Relaxed structures from a DFT study of Hf on W's site beside an adatom of H in free-standing monolayer 2H-WSe2

They can include metastable forms and reference structures, such as a clean host or a free molecule. Learned potentials proposed many of the starting structures, and made any amorphous part.

A slab (HHfSe72W35, charge +1, net moment 2 μB), relaxed in r2SCAN+rVV10:
109
Lattice="19.7951 0 0 -9.8975 17.143 0 0 0 19" pbc="T T F"
Se 3.305 1.902 7.726
Se 6.604 1.906 7.705
Se 9.9 1.904 7.691
Se 13.197 1.904 7.693
Se 16.508 1.898 7.715
Se 0.006 1.99 7.688
Se -1.654 4.8 7.682
Se 1.665 4.787 7.698
Se 4.958 4.762 7.701
Se 8.253 4.76 7.695
Se 11.549 4.761 7.694
Se 14.848 4.762 7.693
Se -3.301 7.628 7.694
Se 0.004 7.628 7.696
Se 3.304 7.625 7.692
Se 6.602 7.617 7.693
Se 9.902 7.616 7.695
Se 13.199 7.617 7.691
Se -4.943 10.473 7.697
Se -1.649 10.479 7.692
Se 1.647 10.478 7.69
Se 4.946 10.469 7.692
Se 8.252 10.468 7.701
Se 11.549 10.471 7.705
Se -6.587 13.315 7.713
Se -3.301 13.334 7.708
Se -0.002 13.331 7.692
Se 3.293 13.325 7.696
Se 6.584 13.307 7.698
Se 9.903 13.33 7.725
Se -8.161 16.14 7.695
Se 8.177 16.143 7.688
Se -4.927 16.19 7.713
Se -1.644 16.187 7.697
Se 1.641 16.187 7.693
Se 4.914 16.175 7.682
W 3.356 0.005 9.4
W 6.623 0 9.374
W 9.898 0.002 9.361
W -1.659 2.935 9.367
W 1.68 2.907 9.38
W 4.959 2.862 9.376
W 8.259 2.857 9.364
W 11.548 2.853 9.359
W 14.845 2.858 9.361
W -3.3 5.725 9.36
W 0.001 5.726 9.364
W 3.31 5.731 9.366
W 6.607 5.717 9.363
W 9.9 5.713 9.36
W 13.2 5.715 9.359
W -1.649 8.58 9.36
W 1.656 8.58 9.36
W 4.951 8.57 9.361
W 8.25 8.562 9.363
W 11.553 8.562 9.364
W 14.844 8.57 9.362
W -6.586 11.408 9.374
W -3.292 11.423 9.366
W -0.001 11.429 9.361
W 3.295 11.419 9.36
W 6.59 11.41 9.365
W 9.898 11.417 9.376
W 8.22 14.234 9.38
W 11.57 14.234 9.4
W -4.943 14.283 9.382
W -1.641 14.283 9.366
W 1.643 14.281 9.36
W 4.939 14.279 9.364
Hf -9.87 17.127 9.372
W 3.289 17.139 9.36
W 6.527 17.112 9.367
Se 6.617 1.911 11.037
Se 9.905 1.905 11.031
Se 13.195 1.904 11.026
Se 16.499 1.903 11.015
Se -1.659 4.809 11.045
Se 1.665 4.805 11.042
Se 4.962 4.775 11.034
Se 8.256 4.762 11.029
Se 11.55 4.76 11.024
Se 14.846 4.764 11.027
Se -3.3 7.627 11.027
Se 0.004 7.633 11.027
Se 3.304 7.631 11.032
Se 6.601 7.618 11.03
Se 9.901 7.612 11.029
Se 13.2 7.612 11.031
Se -4.935 10.462 11.036
Se -1.644 10.476 11.032
Se 1.647 10.478 11.03
Se 4.941 10.467 11.031
Se 8.243 10.459 11.033
Se 11.55 10.457 11.037
Se -3.286 13.326 11.036
Se 0.003 13.329 11.032
Se 3.289 13.323 11.027
Se 6.569 13.298 11.041
Se -1.63 16.186 11.036
Se 1.642 16.187 11.027
Se 4.904 16.175 11.045
Se 3.318 1.926 11.052
Se 0.002 2.027 11.065
Se -6.566 13.283 11.058
Se 9.888 13.307 11.051
Se 8.143 16.128 11.064
Se -4.888 16.188 11.058
Se -8.048 16.075 11.169
H -9.444 16.885 11.318

A slab (HHfSe72W35, charge +1), relaxed in r2SCAN+rVV10:
109
Lattice="19.7951 0 0 -9.8975 17.143 0 0 0 19" pbc="T T F"
Se 3.315 1.904 7.718
Se 6.607 1.904 7.7
Se 9.904 1.905 7.691
Se 13.201 1.904 7.7
Se 16.494 1.906 7.717
Se 0.007 1.991 7.684
Se -1.653 4.765 7.718
Se 1.666 4.765 7.716
Se 4.96 4.764 7.697
Se 8.258 4.759 7.69
Se 11.55 4.759 7.69
Se 14.848 4.764 7.698
Se -3.293 7.618 7.691
Se 0.006 7.613 7.698
Se 3.306 7.617 7.691
Se 6.603 7.613 7.687
Se 9.904 7.617 7.691
Se 13.205 7.612 7.688
Se -4.935 10.466 7.693
Se -1.637 10.466 7.687
Se 1.649 10.467 7.686
Se 4.948 10.466 7.692
Se 8.257 10.471 7.69
Se 11.551 10.472 7.691
Se -6.55 13.299 7.669
Se -3.283 13.325 7.694
Se 0.006 13.327 7.688
Se 3.295 13.325 7.692
Se 6.563 13.299 7.669
Se 9.906 13.358 7.723
Se -8.168 16.142 7.697
Se 8.181 16.141 7.697
Se -4.915 16.189 7.701
Se -1.632 16.185 7.686
Se 1.644 16.185 7.685
Se 4.928 16.189 7.702
Hf 0.006 0.043 9.384
W 3.357 0.008 9.38
W 16.453 0.009 9.38
W 1.688 2.87 9.395
W 4.964 2.867 9.373
W 8.259 2.857 9.359
W 11.549 2.857 9.359
W 14.844 2.867 9.373
W 18.12 2.869 9.396
W -3.308 5.73 9.369
W 0.007 5.726 9.375
W 3.321 5.729 9.368
W 6.613 5.714 9.359
W 9.904 5.713 9.356
W 13.195 5.713 9.36
W -4.943 8.564 9.358
W -1.645 8.57 9.361
W 1.658 8.57 9.361
W 4.956 8.564 9.357
W 8.248 8.567 9.355
W 11.561 8.567 9.355
W -6.589 11.42 9.357
W -3.279 11.416 9.357
W 0.006 11.423 9.356
W 3.291 11.417 9.355
W 6.602 11.419 9.356
W 9.904 11.429 9.358
W -8.144 14.225 9.366
W 8.158 14.225 9.365
W -4.936 14.271 9.362
W -1.635 14.283 9.357
W 1.648 14.282 9.356
W 4.947 14.269 9.361
W -3.264 17.133 9.363
W 0.006 17.14 9.358
W 3.276 17.133 9.362
Se 6.62 1.903 11.028
Se 9.904 1.904 11.026
Se 13.187 1.902 11.028
Se -1.669 4.8 11.043
Se 1.683 4.8 11.044
Se 4.971 4.774 11.035
Se 8.261 4.761 11.026
Se 11.546 4.761 11.026
Se 14.838 4.774 11.036
Se -3.298 7.63 11.033
Se 0.007 7.63 11.034
Se 3.311 7.63 11.032
Se 6.606 7.617 11.026
Se 9.904 7.619 11.019
Se 13.202 7.616 11.027
Se -4.935 10.466 11.02
Se -1.637 10.472 11.028
Se 1.65 10.472 11.028
Se 4.947 10.466 11.019
Se 8.255 10.468 11.022
Se 11.552 10.469 11.022
Se -3.278 13.322 11.023
Se 0.007 13.326 11.024
Se 3.291 13.321 11.022
Se 9.905 13.346 11.003
Se -4.898 16.179 11.035
Se -1.627 16.181 11.031
Se 1.64 16.181 11.031
Se 4.911 16.179 11.033
Se 3.342 1.906 11.053
Se 16.466 1.907 11.054
Se -6.543 13.289 11.054
Se 6.556 13.288 11.052
Se -8.133 16.116 11.063
Se 8.146 16.114 11.062
Se 0.008 2.123 11.171
H -0.005 0.508 11.331

A slab (HHfSe72W35, charge +1), relaxed in r2SCAN+rVV10:
109
Lattice="19.7951 0 0 -9.8975 17.143 0 0 0 19" pbc="T T F"
Se 3.316 1.914 7.188
Se 6.608 1.903 7.193
Se 9.895 1.906 7.194
Se 13.193 1.906 7.208
Se 16.489 1.909 7.218
Se -0.01 2.004 7.156
Se -1.661 4.798 7.193
Se 1.661 4.782 7.203
Se 4.954 4.769 7.193
Se 8.253 4.763 7.191
Se 11.545 4.759 7.198
Se 14.837 4.768 7.199
Se -3.3 7.626 7.196
Se 0 7.631 7.191
Se 3.302 7.63 7.187
Se 6.599 7.614 7.194
Se 9.896 7.616 7.198
Se 13.198 7.619 7.195
Se -4.942 10.47 7.196
Se -1.643 10.478 7.191
Se 1.648 10.474 7.192
Se 4.943 10.467 7.197
Se 8.249 10.47 7.208
Se 11.549 10.463 7.199
Se -6.572 13.304 7.193
Se -3.287 13.325 7.191
Se -0.001 13.331 7.192
Se 3.296 13.33 7.207
Se 6.568 13.3 7.182
Se 9.899 13.323 7.218
Se -8.166 16.131 7.155
Se -4.925 16.188 7.203
Se -1.637 16.186 7.187
Se 1.64 16.188 7.197
Se 4.907 16.18 7.183
Se 8.184 16.152 7.255
W 3.327 0.021 8.862
W 9.895 0 8.862
W 16.363 0.008 8.882
Hf 0.105 0.06 8.864
W -1.663 2.918 8.874
W 1.683 2.869 8.863
W 4.959 2.862 8.859
W 8.249 2.862 8.86
W 11.538 2.855 8.866
W 14.844 2.87 8.873
W -0.006 5.738 8.863
W 3.311 5.741 8.86
W 6.605 5.71 8.86
W 9.898 5.713 8.863
W 13.19 5.72 8.865
W 16.486 5.727 8.866
W -4.947 8.571 8.863
W -1.648 8.581 8.862
W 1.652 8.573 8.861
W 4.949 8.566 8.862
W 8.242 8.562 8.865
W 11.55 8.561 8.865
W -3.289 11.423 8.861
W 0.003 11.429 8.861
W 3.292 11.417 8.864
W 6.582 11.416 8.872
W 9.909 11.418 8.872
W 13.203 11.412 8.866
W -8.201 14.242 8.873
W 8.188 14.164 8.881
W -4.93 14.266 8.863
W -1.646 14.286 8.861
W 1.638 14.284 8.864
W 4.951 14.286 8.872
W -3.269 17.138 8.86
W 3.281 17.133 8.872
Se 8.18 16.15 10.439
Se 3.321 1.916 10.534
Se 6.608 1.903 10.526
Se 9.89 1.906 10.531
Se 13.185 1.91 10.532
Se 16.487 1.926 10.537
Se -1.659 4.808 10.541
Se 1.664 4.785 10.519
Se 4.953 4.768 10.526
Se 8.251 4.762 10.53
Se 11.542 4.761 10.531
Se 14.836 4.777 10.536
Se -3.298 7.629 10.531
Se 0.001 7.633 10.532
Se 3.301 7.628 10.534
Se 6.596 7.61 10.531
Se 9.896 7.613 10.53
Se 13.199 7.619 10.533
Se -4.938 10.47 10.53
Se -1.643 10.479 10.531
Se 1.645 10.472 10.531
Se 4.935 10.459 10.534
Se 8.248 10.461 10.532
Se 11.556 10.458 10.536
Se -6.562 13.301 10.541
Se -3.285 13.325 10.532
Se -0.005 13.33 10.531
Se 3.287 13.325 10.526
Se 9.913 13.313 10.536
Se -4.92 16.19 10.519
Se -1.64 16.185 10.534
Se 1.629 16.185 10.534
Se -0.002 2.015 10.577
Se 6.552 13.284 10.567
Se -8.152 16.132 10.577
Se 4.885 16.174 10.567
H 7.786 15.92 11.845

A slab (HHfSe72W35, charge +1, net moment 2 μB), relaxed in HSE06:
109
Lattice="19.7233 0 0 -9.8616 17.0809 0 0 0 19" pbc="T T F"
Se 3.294 1.896 7.722
Se 6.578 1.901 7.7
Se 9.862 1.899 7.683
Se 13.146 1.897 7.685
Se 16.446 1.892 7.714
Se 0.003 1.992 7.685
Se 4.938 4.748 7.695
Se 8.221 4.743 7.687
Se 11.505 4.745 7.686
Se 14.792 4.748 7.685
Se -1.65 4.792 7.671
Se 1.657 4.772 7.692
Se -3.293 7.604 7.687
Se 0.003 7.604 7.689
Se 3.29 7.599 7.686
Se 6.575 7.591 7.686
Se 9.864 7.59 7.687
Se 13.148 7.59 7.683
Se -4.928 10.438 7.691
Se -1.646 10.443 7.686
Se 1.637 10.442 7.683
Se 4.925 10.432 7.686
Se 8.219 10.431 7.695
Se 11.504 10.434 7.7
Se -6.567 13.268 7.711
Se -3.295 13.289 7.705
Se -0.006 13.285 7.686
Se 3.277 13.276 7.689
Se 6.557 13.26 7.692
Se 9.867 13.281 7.722
Se -8.123 16.077 7.686
Se -4.912 16.134 7.71
Se -1.642 16.129 7.691
Se 1.63 16.13 7.687
Se 4.886 16.114 7.671
Se 8.138 16.082 7.685
W 11.505 2.844 9.348
W 14.784 2.851 9.35
W -3.29 5.708 9.35
W 9.862 5.694 9.349
W 13.151 5.695 9.348
W 1.634 14.231 9.35
W 3.273 17.076 9.35
W 3.344 0.01 9.395
W 6.598 0.001 9.366
W 9.857 0.005 9.351
W 8.228 2.848 9.353
W -1.654 2.943 9.356
W 1.678 2.9 9.372
W 4.939 2.856 9.368
W -0.003 5.709 9.355
W 3.296 5.712 9.356
W 6.582 5.698 9.352
W 4.93 8.541 9.351
W 8.218 8.532 9.352
W 11.51 8.531 9.353
W 14.786 8.542 9.351
W -1.645 8.55 9.35
W 1.648 8.552 9.35
W -6.564 11.367 9.366
W -3.283 11.383 9.357
W -0.004 11.39 9.351
W 3.279 11.378 9.35
W 6.563 11.371 9.356
W 9.858 11.375 9.368
W -4.931 14.234 9.376
W -1.638 14.233 9.357
W 4.916 14.228 9.355
W 8.189 14.177 9.372
W 11.525 14.18 9.395
W 6.485 17.041 9.356
Hf -9.822 17.059 9.361
Se 3.307 1.924 11.042
Se 6.592 1.908 11.023
Se 9.868 1.9 11.017
Se 13.144 1.898 11.013
Se 16.438 1.897 10.994
Se -0.001 2.026 11.049
Se 8.225 4.746 11.015
Se 11.506 4.744 11.009
Se 14.79 4.748 11.013
Se -1.656 4.8 11.036
Se 1.657 4.791 11.029
Se 4.942 4.762 11.021
Se -3.292 7.603 11.013
Se 0.002 7.609 11.013
Se 3.289 7.605 11.018
Se 6.574 7.591 11.016
Se 9.863 7.585 11.015
Se 13.15 7.585 11.017
Se -4.919 10.424 11.024
Se -1.641 10.439 11.019
Se 1.637 10.442 11.016
Se 4.92 10.43 11.018
Se 8.209 10.42 11.021
Se 11.505 10.418 11.023
Se -6.544 13.231 11.05
Se -3.277 13.279 11.024
Se 0.001 13.282 11.019
Se 3.273 13.274 11.013
Se 6.541 13.251 11.029
Se 9.848 13.255 11.042
Se -4.869 16.132 11.049
Se -1.626 16.128 11.024
Se 1.631 16.13 11.012
Se 4.877 16.115 11.036
Se 8.106 16.069 11.048
Se -8.003 16.008 11.173
H -9.372 16.801 11.329

A slab (HHfSe72W35, charge +1), relaxed in HSE06:
109
Lattice="19.7233 0 0 -9.8616 17.0809 0 0 0 19" pbc="T T F"
Se 3.301 1.903 7.712
Se 6.583 1.9 7.692
Se 9.859 1.898 7.678
Se 13.149 1.899 7.68
Se 16.466 1.88 7.722
Se -0.001 1.992 7.698
Se 4.937 4.746 7.693
Se 8.221 4.746 7.68
Se 11.507 4.744 7.683
Se 14.792 4.744 7.68
Se -1.649 4.808 7.652
Se 1.66 4.768 7.696
Se -3.291 7.604 7.685
Se 0.003 7.605 7.685
Se 3.292 7.603 7.677
Se 6.578 7.589 7.683
Se 9.862 7.588 7.68
Se 13.147 7.594 7.678
Se -4.929 10.439 7.684
Se -1.647 10.448 7.678
Se 1.639 10.441 7.68
Se 4.923 10.428 7.677
Se 8.219 10.432 7.693
Se 11.508 10.43 7.691
Se -6.576 13.273 7.715
Se -3.293 13.288 7.694
Se -0.01 13.283 7.678
Se 3.277 13.275 7.685
Se 6.562 13.258 7.696
Se 9.864 13.271 7.712
Se -8.132 16.082 7.67
Se -4.921 16.139 7.715
Se -1.643 16.13 7.684
Se 1.631 16.129 7.685
Se 4.874 16.104 7.652
Se 8.135 16.086 7.698
W 9.856 0.004 9.345
W 11.503 2.839 9.342
W 14.793 2.846 9.345
W 8.227 2.853 9.348
W -3.287 5.697 9.344
W 6.583 5.696 9.347
W 9.863 5.692 9.343
W 13.154 5.699 9.342
W 1.65 8.548 9.345
W 4.93 8.54 9.346
W 8.22 8.532 9.347
W 11.504 8.529 9.348
W 14.786 8.543 9.345
W -1.643 8.558 9.344
W -0.004 11.39 9.345
W 3.284 11.378 9.345
W 1.628 14.225 9.344
W 3.284 17.079 9.344
W 3.317 0.025 9.39
W 6.6 0.005 9.36
W 4.948 2.85 9.364
W 1.69 2.886 9.371
W -1.641 2.984 9.353
W -0.01 5.708 9.35
W 3.297 5.723 9.352
W -3.286 11.385 9.351
W 6.553 11.363 9.352
W 9.868 11.37 9.364
W 13.157 11.362 9.36
W -4.923 14.229 9.368
W -1.642 14.234 9.351
W 4.913 14.236 9.35
W 8.207 14.174 9.371
W 11.499 14.195 9.39
Hf -9.798 17.044 9.376
W 6.457 17.009 9.353
Se 3.317 1.93 11.044
Se 6.599 1.906 11.022
Se 9.865 1.899 11.011
Se 13.146 1.9 11.006
Se 16.456 1.886 10.977
Se -0.008 2.034 11.042
Se 8.226 4.749 11.011
Se 11.508 4.743 11.001
Se 14.789 4.745 11.006
Se -1.655 4.818 11.046
Se 1.66 4.79 11.019
Se 4.942 4.761 11.014
Se -3.291 7.603 11.002
Se 0.002 7.611 11.007
Se 3.291 7.609 11.017
Se 6.577 7.59 11.01
Se 9.862 7.582 11.011
Se 13.149 7.588 11.011
Se -4.92 10.426 11.019
Se -1.642 10.444 11.014
Se 1.639 10.441 11.009
Se 4.917 10.426 11.017
Se 8.21 10.42 11.014
Se 11.51 10.413 11.021
Se -6.552 13.236 11.033
Se 6.543 13.248 11.019
Se 9.848 13.243 11.044
Se -3.276 13.279 11.021
Se -0.004 13.28 11.014
Se 3.271 13.274 11.007
Se -4.877 16.137 11.033
Se -1.627 16.129 11.019
Se 1.632 16.129 11.002
Se 4.861 16.105 11.046
Se 8.096 16.07 11.042
Se -8.007 16.009 11.177
H -9.376 16.798 11.348

A slab (HHfSe72W35, net moment 1 μB), relaxed in HSE06:
109
Lattice="19.7233 0 0 -9.8616 17.0809 0 0 0 19" pbc="T T F"
Se 3.297 1.9 7.716
Se 6.58 1.899 7.697
Se 9.861 1.898 7.685
Se 13.148 1.897 7.685
Se 16.452 1.889 7.719
Se 0.001 1.99 7.683
Se 4.936 4.746 7.696
Se 8.221 4.745 7.686
Se 11.506 4.744 7.686
Se 14.792 4.746 7.685
Se -1.649 4.795 7.668
Se 1.658 4.768 7.697
Se -3.291 7.604 7.687
Se 0.002 7.604 7.689
Se 3.29 7.601 7.684
Se 6.576 7.591 7.688
Se 9.863 7.589 7.686
Se 13.148 7.592 7.685
Se -4.928 10.438 7.69
Se -1.647 10.445 7.686
Se 1.639 10.441 7.685
Se 4.924 10.431 7.684
Se 8.219 10.433 7.696
Se 11.507 10.433 7.697
Se -6.573 13.272 7.714
Se -3.294 13.289 7.701
Se -0.008 13.284 7.686
Se 3.278 13.277 7.689
Se 6.562 13.262 7.697
Se 9.865 13.276 7.716
Se -8.129 16.08 7.677
Se -4.919 16.137 7.714
Se -1.642 16.13 7.69
Se 1.631 16.128 7.687
Se 4.884 16.112 7.668
Se 8.139 16.084 7.683
W 9.859 0.001 9.35
W 11.505 2.843 9.346
W 14.787 2.85 9.348
W -3.29 5.706 9.348
W 9.863 5.692 9.348
W 13.152 5.695 9.347
W -4.934 8.542 9.35
W 1.648 8.548 9.349
W 4.93 8.541 9.35
W -1.644 8.552 9.349
W -0.003 11.389 9.35
W 3.282 11.38 9.349
W 1.633 14.229 9.349
W 3.275 17.077 9.348
W 3.327 0.017 9.39
W 6.598 0.003 9.363
W -1.646 2.95 9.355
W 1.683 2.887 9.37
W 4.944 2.851 9.366
W 8.225 2.851 9.352
W -0.005 5.71 9.353
W 3.295 5.718 9.355
W 6.581 5.696 9.351
W 8.219 8.533 9.351
W 11.505 8.532 9.352
W -3.286 11.385 9.356
W 6.557 11.368 9.355
W 9.864 11.374 9.366
W 13.158 11.365 9.363
W -4.926 14.231 9.372
W -1.641 14.234 9.356
W 4.913 14.23 9.353
W 8.203 14.18 9.37
W 11.509 14.191 9.39
W 6.484 17.031 9.355
Hf -9.821 17.057 9.36
Se 3.31 1.927 11.04
Se 6.594 1.906 11.022
Se 9.866 1.899 11.012
Se 13.146 1.899 11.01
Se 16.444 1.893 10.987
Se -0.003 2.025 11.048
Se 8.224 4.748 11.013
Se 11.508 4.743 11.007
Se 14.79 4.747 11.01
Se -1.655 4.802 11.036
Se 1.657 4.785 11.021
Se 4.94 4.759 11.016
Se -3.29 7.602 11.01
Se 0.002 7.608 11.012
Se 3.29 7.606 11.018
Se 6.575 7.591 11.012
Se 9.862 7.584 11.013
Se 13.15 7.587 11.012
Se -4.92 10.426 11.021
Se -1.641 10.441 11.016
Se 1.639 10.441 11.012
Se 4.919 10.429 11.018
Se 8.21 10.422 11.016
Se 11.508 10.417 11.023
Se -6.551 13.238 11.038
Se -3.278 13.28 11.023
Se -0.001 13.282 11.016
Se 3.274 13.275 11.011
Se 6.546 13.253 11.021
Se 9.848 13.251 11.041
Se -4.878 16.136 11.038
Se -1.628 16.129 11.021
Se 1.633 16.129 11.01
Se 4.875 16.112 11.035
Se 8.106 16.072 11.048
Se -8.011 16.013 11.171
H -9.378 16.805 11.332

A slab (HHfSe72W35, net moment 1 μB), relaxed in HSE06:
109
Lattice="19.7233 0 0 -9.8616 17.0809 0 0 0 19" pbc="T T F"
Se -8.117 16.071 7.15
Se 3.301 1.899 7.212
Se 6.583 1.897 7.21
Se 9.859 1.897 7.21
Se 13.141 1.896 7.221
Se 16.437 1.903 7.239
Se -0.004 2.007 7.186
Se 4.935 4.749 7.209
Se 8.219 4.744 7.208
Se 11.502 4.743 7.214
Se 14.784 4.75 7.211
Se -1.656 4.799 7.194
Se 1.656 4.774 7.209
Se -3.292 7.604 7.21
Se 0.002 7.605 7.207
Se 3.289 7.601 7.203
Se 6.575 7.588 7.21
Se 9.86 7.587 7.21
Se 13.147 7.591 7.21
Se -4.925 10.434 7.208
Se -1.642 10.442 7.208
Se 1.64 10.44 7.209
Se 4.922 10.427 7.209
Se 8.214 10.429 7.221
Se 11.507 10.426 7.216
Se -6.559 13.261 7.22
Se -3.28 13.28 7.211
Se -0.002 13.282 7.209
Se 3.278 13.277 7.221
Se 6.552 13.252 7.211
Se 9.872 13.263 7.224
Se -4.901 16.127 7.213
Se -1.636 16.126 7.208
Se 1.629 16.129 7.216
Se 4.871 16.113 7.193
Se 8.142 16.094 7.279
Hf 0.138 0.014 8.873
W 3.334 0.004 8.876
W 9.855 0.001 8.876
W 4.94 2.849 8.871
W 8.221 2.849 8.872
W 11.497 2.844 8.876
W -1.648 2.946 8.876
W 1.68 2.886 8.872
W 14.781 2.859 8.88
W -3.296 5.71 8.873
W -0.006 5.714 8.871
W 3.295 5.717 8.87
W 6.577 5.693 8.871
W 9.859 5.692 8.873
W 13.146 5.697 8.874
W -4.934 8.543 8.873
W -1.643 8.55 8.871
W 1.647 8.546 8.871
W 4.927 8.537 8.872
W 8.217 8.53 8.875
W 11.504 8.529 8.875
W -6.561 11.366 8.878
W -3.283 11.382 8.873
W -0.001 11.387 8.873
W 3.282 11.375 8.876
W 6.551 11.365 8.881
W 9.867 11.371 8.883
W 8.194 14.119 8.892
W -4.915 14.226 8.876
W -1.638 14.23 8.874
W 1.631 14.229 8.877
W 4.918 14.231 8.883
W 11.522 14.192 8.886
W -3.264 17.077 8.873
W 3.267 17.071 8.884
W 6.427 17.065 8.886
Se 8.149 16.082 10.438
Se 3.304 1.903 10.533
Se 6.582 1.899 10.534
Se 9.855 1.899 10.539
Se 13.136 1.903 10.54
Se 16.437 1.919 10.523
Se 4.934 4.749 10.531
Se 8.217 4.744 10.535
Se 11.5 4.746 10.535
Se 1.658 4.777 10.532
Se 14.784 4.757 10.54
Se -3.29 7.605 10.534
Se 0.002 7.606 10.534
Se 3.287 7.599 10.538
Se 6.572 7.585 10.535
Se 9.86 7.584 10.538
Se 13.148 7.59 10.537
Se -4.921 10.431 10.541
Se -1.642 10.44 10.537
Se 1.638 10.436 10.537
Se 4.916 10.419 10.543
Se 8.213 10.42 10.538
Se 11.513 10.419 10.54
Se -6.55 13.257 10.54
Se -3.278 13.278 10.538
Se -0.005 13.279 10.54
Se 3.271 13.271 10.537
Se -4.897 16.129 10.537
Se -1.638 16.126 10.54
Se 1.619 16.127 10.541
Se 0 2.017 10.563
Se -1.653 4.804 10.553
Se 6.537 13.236 10.558
Se 9.885 13.25 10.553
Se -8.107 16.075 10.609
Se 4.858 16.108 10.578
H 7.777 15.89 11.85

A slab (HHfSe72W35, charge +2, net moment 1 μB), relaxed in HSE06:
109
Lattice="19.7233 0 0 -9.8616 17.0809 0 0 0 19" pbc="T T F"
Se -1.649 4.807 7.648
Se 4.875 16.105 7.649
Se 3.298 1.897 7.713
Se 6.581 1.9 7.693
Se 9.861 1.898 7.674
Se 13.15 1.897 7.678
Se 16.464 1.881 7.72
Se 0 1.992 7.7
Se 4.94 4.747 7.691
Se 8.222 4.743 7.679
Se 11.506 4.744 7.682
Se 14.793 4.744 7.679
Se 1.659 4.771 7.69
Se -3.293 7.604 7.684
Se 0.005 7.605 7.685
Se 3.292 7.6 7.676
Se 6.577 7.59 7.68
Se 9.865 7.588 7.68
Se 13.148 7.591 7.674
Se -4.927 10.439 7.684
Se -1.647 10.446 7.676
Se 1.637 10.442 7.676
Se 4.926 10.43 7.677
Se 8.221 10.429 7.692
Se 11.506 10.431 7.694
Se -6.572 13.269 7.713
Se -3.295 13.289 7.697
Se -0.008 13.284 7.676
Se 3.278 13.274 7.685
Se 6.56 13.258 7.691
Se 9.867 13.275 7.713
Se -8.126 16.078 7.674
Se -4.916 16.137 7.712
Se -1.642 16.128 7.683
Se 1.63 16.13 7.684
Se 8.136 16.084 7.7
W 9.854 0.008 9.345
W 8.231 2.848 9.348
W 11.504 2.838 9.342
W 14.792 2.846 9.344
W -3.284 5.696 9.344
W -0.01 5.704 9.35
W 6.585 5.698 9.347
W 9.861 5.694 9.343
W 13.156 5.699 9.342
W 4.931 8.54 9.345
W 8.22 8.529 9.348
W 11.51 8.527 9.349
W 14.782 8.543 9.345
W -1.644 8.556 9.344
W 1.653 8.553 9.344
W -0.005 11.39 9.344
W 3.281 11.373 9.344
W 1.629 14.226 9.344
W 3.286 17.077 9.344
W 3.33 0.018 9.394
W 6.602 0.004 9.361
W 1.69 2.897 9.371
W 4.943 2.852 9.364
W -1.645 2.987 9.353
W 3.297 5.717 9.351
W -3.283 11.383 9.352
W 6.559 11.366 9.352
W 9.863 11.374 9.365
W 13.159 11.361 9.362
W -4.927 14.232 9.372
W -1.638 14.231 9.352
W 4.916 14.237 9.35
W 8.199 14.169 9.372
W 11.509 14.187 9.395
Hf -9.794 17.041 9.377
W 6.453 17.012 9.353
Se 3.313 1.927 11.045
Se 6.597 1.907 11.021
Se 9.868 1.899 11.015
Se 13.147 1.898 11.007
Se 16.455 1.887 10.979
Se -0.006 2.035 11.04
Se 8.227 4.746 11.012
Se 11.508 4.743 11.001
Se 14.791 4.745 11.007
Se -1.655 4.817 11.049
Se 1.659 4.793 11.024
Se 4.945 4.762 11.015
Se -3.292 7.603 11.003
Se 0.004 7.611 11.005
Se 3.291 7.607 11.016
Se 6.576 7.59 11.012
Se 9.864 7.583 11.012
Se 13.151 7.585 11.015
Se -4.918 10.424 11.021
Se -1.64 10.441 11.016
Se 1.637 10.441 11.012
Se 4.919 10.427 11.016
Se 8.21 10.417 11.016
Se 11.508 10.413 11.022
Se -6.547 13.23 11.041
Se 6.54 13.247 11.024
Se 9.849 13.247 11.047
Se -3.276 13.278 11.022
Se -0.001 13.28 11.016
Se 3.272 13.271 11.006
Se -4.869 16.135 11.041
Se -1.625 16.127 11.021
Se 1.631 16.13 11.002
Se 4.862 16.105 11.049
Se 8.096 16.068 11.04
Se -7.997 16.004 11.184
H -9.362 16.798 11.352
